Relaxed structures: amorphous Ge30S55Te15

A learned potential made each cell by melting and quenching, and DFT then relaxed it at 0 K.

A cell of the glass, with its volume free (Ge30S55Te15), relaxed in r2SCAN+rVV10:
100
Lattice="14.5202 0 0 0 14.5202 0 0 0 14.5202" pbc="T T T"
S 2.183 2.133 0.086
Ge 2.201 7.722 0.423
S 4.633 14.49 0.369
Ge 0.063 2.627 0.558
S 3.373 9.613 0.696
Te 13.518 12.041 0.862
Ge 2.473 0.125 1.031
Te 14.448 5.121 1.127
Te 11.116 7.713 1.396
Te 7.481 9.959 1.375
Te 6.485 3.538 1.465
S 7.819 13.68 1.528
Te 6.266 7.491 1.884
Ge 5.696 13.921 2.22
S 13.862 1.58 2.372
S 8.653 2.864 2.361
S 1.593 7.47 2.569
S 10.528 11.566 2.619
Ge 2.75 9.346 2.837
Ge 8.207 0.773 3.055
S 4.655 12.178 3.133
Te 10.532 5.766 3.222
S 2.413 0.032 3.266
Ge 10.966 9.466 3.298
Ge 14.022 11.165 3.299
Ge 6.313 10.751 3.55
Ge 1.152 1.848 3.68
S 2.37 3.652 3.664
S 6.109 0.878 3.86
S 1.67 10.978 3.931
S 13.011 9.387 4.229
Te 4.909 8.678 4.35
S 14.246 5.309 4.371
Ge 11.207 12.701 4.44
Te 10.359 0.631 4.459
S 13.411 12.951 4.545
S 9.352 8.718 4.692
Ge 12.29 5.742 5.182
S 7.395 11.838 5.177
S 0.032 1.625 5.624
Ge 1.438 4.399 5.775
S 2.721 6.441 5.789
Ge 8.966 10.473 5.999
S 11.558 3.819 6.128
S 5.798 3.896 6.322
S 8.536 5.961 6.419
S 10.782 11.664 6.391
S 1.569 13.226 6.402
S 3.67 1.276 6.559
S 12.043 7.395 6.721
Ge 1.555 0.838 7.056
S 3.606 10.459 7.292
Ge 9.874 4.458 7.409
Ge 6.716 5.478 7.591
S 8.923 2.443 7.66
Ge 4.575 2.851 7.84
Ge 3.44 6.296 7.835
S 12.927 13.806 7.827
S 5.474 7.285 7.863
S 8.526 9.409 7.95
Ge 2.012 11.831 8.044
S 14.206 4.861 8.382
S 0.242 10.567 8.506
S 6.554 12.563 8.525
Ge 12.453 6.236 8.565
S 3.354 4.331 8.966
Ge 4.71 11.397 8.995
S 9.631 13.942 9.021
S 1.064 1.617 9.073
S 5.762 1.593 9.288
S 2.288 7.541 9.329
Ge 13.398 12.142 9.255
S 10.585 5.298 9.353
Ge 7.494 10.753 9.418
Ge 13.664 0.543 9.5
Ge 7.64 2.769 9.451
S 7.142 4.919 9.721
S 3.08 12.661 9.829
Ge 0.58 6.221 9.923
S 11.675 10.903 9.901
S 12.157 2.105 10.041
S 13.311 7.59 10.154
S 5.641 9.824 10.277
Ge 10.372 0.853 10.568
Ge 10.217 12.438 10.579
S 14.213 13.412 10.91
S 8.749 2.204 11.31
S 8.581 11.14 11.32
S 1.098 5.028 11.731
S 10.825 13.876 12.175
Te 4.555 7.078 12.447
Te 11.804 5.647 12.49
Ge 14.281 6.006 13.262
S 13.251 2.052 13.382
S 0.506 8.139 13.524
Te 7.399 4.357 13.58
Te 7.15 7.146 13.575
Te 11.355 3.398 14.022
S 3.461 5.984 14.254
Te 1.471 12.533 14.418

A cell of the glass, with its volume free (Ge30S55Te15), relaxed in r2SCAN+rVV10:
100
Lattice="14.3307 0 0 0 14.3307 0 0 0 14.3307" pbc="T T T"
S 2.1 0.702 0.061
S 4.351 3.59 0.104
Ge 13.164 6.401 0.302
S 10.725 2.386 0.368
S 1.068 6.536 0.371
Ge 7.298 10.166 0.517
S 8.244 5.237 0.554
Ge 8.628 3.051 0.676
Te 12.015 8.614 1.082
S 5.506 0.302 1.353
Ge 9.844 0.635 1.45
S 12.601 4.673 1.61
Te 13.577 0.794 1.7
Ge 4.23 9.551 1.66
Te 9.208 11.423 1.762
S 3.812 11.776 1.937
S 6.286 8.938 2.128
Ge 3.671 3.882 2.195
Ge 1.458 5.746 2.415
S 8.268 1.898 2.539
S 1.481 3.508 2.453
S 3.69 6.058 2.588
Te 10.869 5.764 2.961
Te 11.595 13.787 2.971
Ge 4.753 0.92 3.338
S 2.864 8.859 3.309
Ge 2.414 11.015 3.431
S 0.235 11.485 3.501
S 2.576 0.272 3.578
S 4.968 3.07 3.801
Te 9.933 9.039 3.816
S 0.225 6.737 3.988
Te 12.909 2.575 4.743
S 6.062 14.092 4.71
Ge 11.535 4.728 5.302
Te 7.347 11.323 5.527
Ge 0.55 11.616 5.708
S 2.921 11.599 5.651
Ge 2.574 13.939 5.685
S 9.495 0.805 5.783
Ge 0.336 5.722 6.005
Ge 8.79 9.287 6.034
S 11.62 12.28 6.113
S 7.457 7.471 6.204
Te 0.762 3.22 6.26
S 9.612 4.564 6.512
S 14.048 9.73 6.481
S 0.474 13.699 6.482
Ge 5.833 0.794 6.696
S 12.594 6.135 6.716
S 6.664 2.867 6.76
Ge 8.88 2.523 7.056
S 3.615 0.789 7.222
Ge 10.764 14.032 7.249
S 1.93 6.679 7.29
S 4.453 9.054 7.565
S 10.161 9.202 7.878
Te 5.98 11.796 7.856
S 12.385 1.035 8.009
Ge 6.218 7.702 8.013
Ge 11.054 11.205 8.016
S 6.842 14.024 8.302
S 5.642 5.646 8.665
Ge 14.26 9.883 8.725
S 9.766 12.826 8.848
S 1.834 10.921 9.221
S 9.101 2.06 9.25
Ge 1.214 6.706 9.418
S 12.73 11.285 9.518
S 13.696 7.939 9.636
Ge 3.477 9.43 9.569
Ge 11.297 1.994 9.696
S 12.011 4.092 9.813
S 7.266 8.343 9.866
S 1.127 4.758 10.481
Ge 6.776 6.258 10.489
S 2.886 7.594 10.635
S 4.932 10.542 10.843
S 0.732 0.053 10.927
S 8.663 5.252 11.094
S 11.418 0.707 11.502
Ge 13.453 4.43 11.491
Te 10.123 9.749 11.712
Te 4.708 0.473 11.849
Ge 13.494 0.89 12.3
S 5.562 5.757 12.3
S 12.504 6.186 12.479
Ge 2.333 13.91 12.457
Ge 7.429 4.666 12.864
Ge 4.132 10.725 12.921
S 2.13 11.729 12.947
S 14.049 2.936 13.029
S 7.462 2.456 13.139
Te 12.489 10.13 13.244
Te 8.449 8.396 13.313
S 5.921 11.723 13.856
S 3.633 8.817 13.956
Te 9.106 13.34 13.963
S 13.529 13.767 13.996
Ge 4.22 1.377 14.206

A cell of the glass, with its volume free (Ge30S55Te15), relaxed in r2SCAN+rVV10:
100
Lattice="14.3337 0 0 0 14.3337 0 0 0 14.3337" pbc="T T T"
Ge 5.547 1.566 0.267
Ge 6.052 4.978 0.305
S 7.794 1.526 0.386
S 13.019 4.912 0.473
Ge 8.738 8.811 0.46
S 10.17 10.521 0.564
Ge 11.586 8.909 1.243
S 10.108 7.226 1.26
S 6.848 9.203 1.582
Te 10.53 0.267 2.31
S 4.779 1.157 2.304
Te 3.321 11.917 2.269
Ge 13.988 5.447 2.424
S 0.895 7.312 2.418
S 12.839 13.922 2.398
Te 10.96 2.945 2.469
S 3.112 4.615 2.534
Te 6.858 4.554 2.764
S 1.197 1.705 2.924
S 0.998 12.139 2.881
Ge 4.699 3.208 3.224
S 12.323 9.741 3.175
Te 3.698 9.494 3.406
Ge 1.227 3.865 3.486
Ge 13.625 8.046 3.817
S 12.411 6.153 3.866
Ge 13.731 0.907 4.008
Te 12.167 2.735 4.961
Te 7.634 13.97 4.976
Ge 1.003 12.351 5.121
S 4.064 2.436 5.219
Ge 8.222 7.087 5.47
Te 8.12 2.291 5.66
Ge 4.078 10.614 5.699
Te 10.157 13.207 5.665
S 14.306 14.193 5.895
Te 1.016 4.69 6.013
Te 0.464 8.673 6.019
S 3.041 12.577 5.984
S 13.937 10.915 6.142
S 10.357 7.902 6.159
S 6.217 10.984 6.276
Ge 5.757 2.441 6.657
Te 3.359 5.904 6.67
S 8.701 5.093 6.786
S 6.776 7.449 7.437
S 3.589 9.198 7.361
S 5.146 0.659 7.831
Ge 10.194 6.431 7.764
Ge 5.808 9.369 7.783
S 8.957 10.344 7.935
Ge 9.637 12.457 8.105
Te 5.403 4.58 8.285
S 12.072 5.349 8.318
S 1.711 2.252 8.592
Te 12.654 9.323 9.123
S 8.053 13.726 9.062
S 11.574 12.535 9.234
Ge 3.713 1.502 9.291
S 0.767 6.445 9.45
Ge 10.126 9.315 9.552
S 9.382 7.235 9.729
Ge 12.916 6.846 9.777
S 10.955 1.57 9.905
S 6.166 10.097 9.897
S 4.574 3.388 10.203
Te 2.094 10.728 10.245
S 3.545 13.871 10.347
S 14.285 14.17 10.272
Ge 9.129 0.521 10.636
Ge 0.723 1.902 10.57
S 3.917 7.332 10.692
S 13.532 3.468 10.948
Ge 4.3 9.542 10.956
S 7.588 2.059 11.133
Ge 1.748 7.341 11.245
Ge 10.949 12.1 11.347
S 9.645 10.321 11.487
Ge 11.918 2.153 11.82
S 12.027 6.339 11.796
S 1.074 9.353 11.907
S 2.097 2.17 12.343
Ge 2.966 0.127 12.427
S 9.699 13.641 12.41
Ge 13.937 13.618 12.39
S 12.841 11.684 12.468
S 7.789 8.206 12.852
Ge 8.402 2.882 13.034
S 1.34 6.114 13.054
S 4.566 10.084 13.135
S 10.585 3.374 13.16
S 7.839 5.037 13.285
S 12.824 0.893 13.437
Ge 13.522 6.6 13.432
S 1.522 13.089 13.447
S 4.951 14.119 13.409
S 4.699 3.42 13.749
Ge 5.902 8.517 13.992
S 13.342 8.7 14.225
S 4.653 6.701 14.292

A cell of the glass, with its volume free (Ge30S55Te15), relaxed in r2SCAN+rVV10:
100
Lattice="14.2589 0 0 0 14.2589 0 0 0 14.2589" pbc="T T T"
S 8.224 2.111 0.118
S 11.142 4.426 0.323
S 13.714 2.178 0.531
Ge 12.114 0.69 0.63
S 4.975 3.689 0.673
Te 0.943 12.962 0.677
S 4.276 11.48 0.817
S 10.254 10.678 1.167
S 4.206 7.463 1.333
S 12.884 12.907 1.264
Ge 8.144 11.215 1.57
Te 3.415 2.23 1.744
Ge 4.893 9.562 1.81
S 7.096 9.33 2.112
S 10.157 7.284 2.222
Ge 10.861 3.493 2.319
S 10.792 1.235 2.353
Te 1.509 4.1 2.614
Te 13.352 9.39 2.778
Ge 13.784 2.162 2.946
Ge 10.784 9.36 2.875
S 8.825 4.063 3.106
S 8.042 12.739 3.195
S 12.58 4.163 3.486
S 3.666 9.75 3.684
Ge 9.284 6.103 3.871
S 4.688 13.349 3.936
S 7.266 6.894 4.383
S 1.162 13.717 4.529
Te 4.373 5.213 4.642
S 10.04 9.922 4.911
Ge 4.761 11.314 4.868
Te 13.73 7.864 5.031
Ge 8.392 11.437 4.954
S 12.079 13.317 5.198
Te 1.91 4.258 5.424
Ge 3.152 13.687 5.532
S 10.065 2.237 5.723
S 10.602 6.039 5.671
S 6.579 10.333 5.652
Ge 13.949 14.002 6.196
Te 0.923 9.752 6.338
S 3.442 1.364 6.578
Ge 7.158 6.556 6.584
S 13.74 1.927 6.681
Ge 9.808 4.232 6.709
S 3.566 11.817 6.709
S 8.735 12.847 6.656
Te 4.604 6.959 6.788
Ge 10.917 12.891 7.049
Te 5.761 1.11 7.237
Ge 11.591 1.954 7.34
S 7.659 4.492 7.293
S 8.441 8.173 7.422
S 11.415 10.894 7.845
Ge 13.645 10.927 8.074
S 0.25 13.034 8.131
S 11.222 3.88 8.413
S 0.133 6.217 8.368
Te 3.419 4.331 8.514
S 11.129 0.197 8.639
Te 5.361 13.561 9.189
S 11.355 7.81 9.363
Ge 2.168 6.545 9.525
Ge 7.72 8.33 9.491
S 5.528 8.796 9.455
Te 2.246 2.052 9.677
Ge 13.221 6.852 10.114
S 8.791 10.075 10.345
S 8.006 6.358 10.488
Ge 13.805 10.374 10.503
Ge 10.678 9.105 11.068
S 8.183 0.066 11.198
S 5.915 2.93 11.229
S 1.367 11.492 11.192
Ge 6.027 0.695 11.336
S 0.076 8.375 11.322
S 5.276 11.548 11.481
S 9.648 3.398 11.602
S 13.191 5.168 11.6
Ge 5.292 9.325 11.606
S 11.913 10.888 11.624
Ge 1.199 5.365 11.675
S 4.641 5.857 12.035
Te 1.95 2.821 12.289
Te 0.768 13.538 12.281
S 3.238 8.989 12.355
Ge 8.24 7.153 12.541
Ge 9.317 1.39 12.57
Ge 4.449 3.73 12.726
S 11.127 0.137 12.945
S 10.322 7.869 12.911
S 6.789 8.767 13.13
S 5.015 0.173 13.307
Ge 3.473 7.1 13.495
Ge 5.655 12.301 13.528
Ge 9.163 4.02 13.688
S 1.478 6.211 13.798
S 7.838 12.29 13.921
S 7.678 5.639 14.052

A cell of the glass, with its volume free (Ge30S55Te15), relaxed in r2SCAN+rVV10:
100
Lattice="14.3655 0 0 0 14.3655 0 0 0 14.3655" pbc="T T T"
S 9.678 11.819 0.242
S 11.06 7.067 0.323
S 13.574 11.691 0.445
S 9.424 1.034 0.468
S 2.486 0.084 0.622
Ge 1.075 1.828 0.574
S 8.569 4.344 0.876
S 5.055 12.602 0.942
S 0.191 8.335 1.056
S 5.956 1.787 1.23
S 12.564 3.855 1.358
Ge 11.586 11.592 1.429
Ge 9.345 13.533 1.642
Ge 8.094 2.33 1.678
Te 2.587 10.939 1.657
Ge 12.506 7.964 1.76
Te 6.89 9.982 2.028
S 7.536 7.639 2.096
Ge 5.783 14.209 2.305
S 4.011 7.342 2.424
S 11.394 9.697 2.637
S 1.195 2.248 2.776
Ge 4.407 9.521 2.783
S 11.269 13.359 2.764
Ge 2.244 0.273 2.867
Te 0.835 9.468 3.135
S 7.714 13.468 3.21
Ge 11.943 4.829 3.284
S 6.166 4.66 3.438
S 9.878 5.738 3.446
Ge 5.924 6.868 3.451
S 12.995 6.745 3.64
S 0.761 13.169 3.727
S 4.231 0.007 3.934
S 8.636 2.288 3.87
Ge 8.245 4.45 4.259
S 12.349 3.117 4.652
S 9.629 8.348 5.288
Te 4.222 9.976 5.326
Te 1.331 5.472 5.429
S 11.184 11.427 5.476
Ge 0.207 14.06 5.721
Ge 14.25 3.369 5.88
Te 5.768 7.732 5.901
S 12.466 0.379 6.019
S 1.38 1.587 5.97
S 7.974 5.057 6.388
Ge 10.069 9.974 6.723
Ge 9.51 6.665 6.785
Ge 12.949 7.532 6.832
S 0.603 12.229 6.945
Ge 11.197 13.147 6.883
S 9.235 14.224 6.894
S 11.438 5.74 7.197
S 8.212 10.927 7.506
Te 2.845 4.816 7.618
S 13.46 3.478 7.954
S 11.605 9.21 8.218
S 8.413 7.488 8.603
S 7.159 1.618 8.81
S 11.713 12.29 8.858
Ge 9.012 0.36 9.049
Ge 0.581 4.807 8.998
Te 3.363 1.677 9.057
Te 0.101 7.339 9.098
Ge 0.99 12.902 9.065
Te 3.554 13.341 9.173
S 9.33 4.253 9.524
S 14.273 0.421 9.661
Ge 10.16 8.261 9.691
Ge 8.156 11.048 9.736
S 10.84 1.425 9.815
S 5.73 4.78 10.027
Ge 12.224 14.054 10.106
Ge 7.428 3.321 10.208
Te 5.783 10.209 10.267
S 8.518 13.133 10.581
S 0.314 3.476 10.824
S 11.45 6.879 10.826
Te 0.595 11.021 10.839
S 9.633 9.941 11.019
Ge 9.977 5.323 11.367
S 2.815 5.892 11.578
Te 3.759 1.817 11.805
Ge 4.411 4.301 11.805
S 11.864 13.145 12.122
S 7.682 2.517 12.259
Ge 1.091 4.743 12.446
S 8.247 6.261 12.412
S 1.319 12.674 12.423
S 11.135 3.906 12.637
S 13.966 6.301 13.044
Te 6.351 10.123 12.995
Te 6.445 12.869 13.312
Ge 13.724 13.369 13.308
Ge 7.408 4.431 13.371
S 5.291 4.887 13.79
S 13.573 1.188 13.893
Ge 12.222 5.277 14.025
S 1.86 3.831 14.335

A cell of the glass, with its volume free (Ge30S55Te15), relaxed in r2SCAN+rVV10:
100
Lattice="14.1664 0 0 0 14.1664 0 0 0 14.1664" pbc="T T T"
S 1.94 2.95 0.003
S 11.412 4.769 0.129
S 0.502 13.631 0.362
Te 7.04 6.055 0.462
Ge 7.37 10.184 0.503
S 10.636 13.053 0.69
S 3.515 8.076 0.763
S 3.965 11.679 0.996
S 7.592 12.337 0.965
Te 5.766 1.231 1.338
Ge 12.626 13.862 1.358
Te 1.89 1.13 1.606
S 12.066 1.893 1.598
Te 14.076 8.173 1.601
Ge 9.566 1.392 1.814
Ge 5.639 12.868 1.901
Ge 4.387 9.705 1.988
Te 0.027 5.537 2.372
S 6.566 9.362 2.43
Ge 0.733 11.742 2.399
S 9.278 3.669 2.734
Te 10.321 6.612 2.975
Te 6.238 6.295 3.089
Te 11.008 9.442 3.153
S 12.998 12.833 3.238
Te 2.4 5.794 3.762
Te 5.543 3.807 3.915
S 3.401 9.538 3.968
S 2.03 12.955 4.018
Te 13.637 9.238 4.088
S 5.724 12.547 4.119
Ge 8.014 3.193 4.51
Ge 3.711 11.676 4.594
S 9.871 12.665 4.733
S 0.489 2.976 4.925
S 8.001 1.019 5.095
S 11.484 2.081 5.082
S 9.637 9.343 5.124
S 11.062 6.169 5.171
Ge 10.088 0.485 5.752
Ge 1.483 4.699 5.95
S 7.444 7.206 6.183
S 14.046 13.935 6.187
Ge 13.346 1.853 6.33
Ge 10.284 11.131 6.281
S 8.63 3.856 6.546
Ge 9.274 5.972 6.55
S 1.48 9.002 6.736
S 12.417 10.939 6.884
S 3.882 11.675 6.874
Te 3.733 3.969 7.035
S 13.949 5.791 6.982
S 4.658 7.958 7.4
Te 6.983 11.158 7.592
Ge 12.573 13.063 7.575
Ge 6.762 8.583 7.846
Ge 3.329 9.696 7.79
S 10.641 0.027 7.873
Ge 0.707 7.447 8.149
S 9.299 10.96 8.249
S 13.412 2.521 8.473
S 10.235 6.148 8.548
S 2.38 0.447 8.667
S 5.568 1.505 9.027
Ge 3.472 2.359 9.023
S 6.644 4.914 9.297
S 2.222 6.422 9.384
S 13.381 8.546 9.371
Ge 0.344 0.822 9.48
S 13.531 12.973 9.561
Ge 8.426 6.156 9.852
S 7.572 8.227 9.902
S 8.897 2.123 10.144
Ge 6.814 2.897 10.243
Te 3.055 10.319 10.287
S 2.868 3.525 10.806
S 12.856 5.195 10.937
Ge 2.734 7.849 11.024
Ge 13.451 7.342 11.245
S 10.724 13.743 11.314
S 0.274 1.219 11.66
S 4.489 6.685 11.79
Ge 8.954 0.762 11.949
S 9.039 5.45 11.868
S 7.085 13.709 11.962
Ge 2.316 1.912 12.233
S 3.671 0.129 12.253
S 6.045 3.098 12.338
Ge 11.216 5.802 12.355
S 9.433 10.698 12.412
S 1.077 7.712 12.53
S 11.735 7.966 12.517
Ge 5.65 0.975 12.905
S 6.058 9.717 12.926
Ge 11.138 12.138 12.882
Te 13.412 11.134 12.97
Ge 11.679 2.581 13.447
Ge 5.294 7.709 13.594
S 9.216 2.219 13.681
S 9.394 9.438 14.049
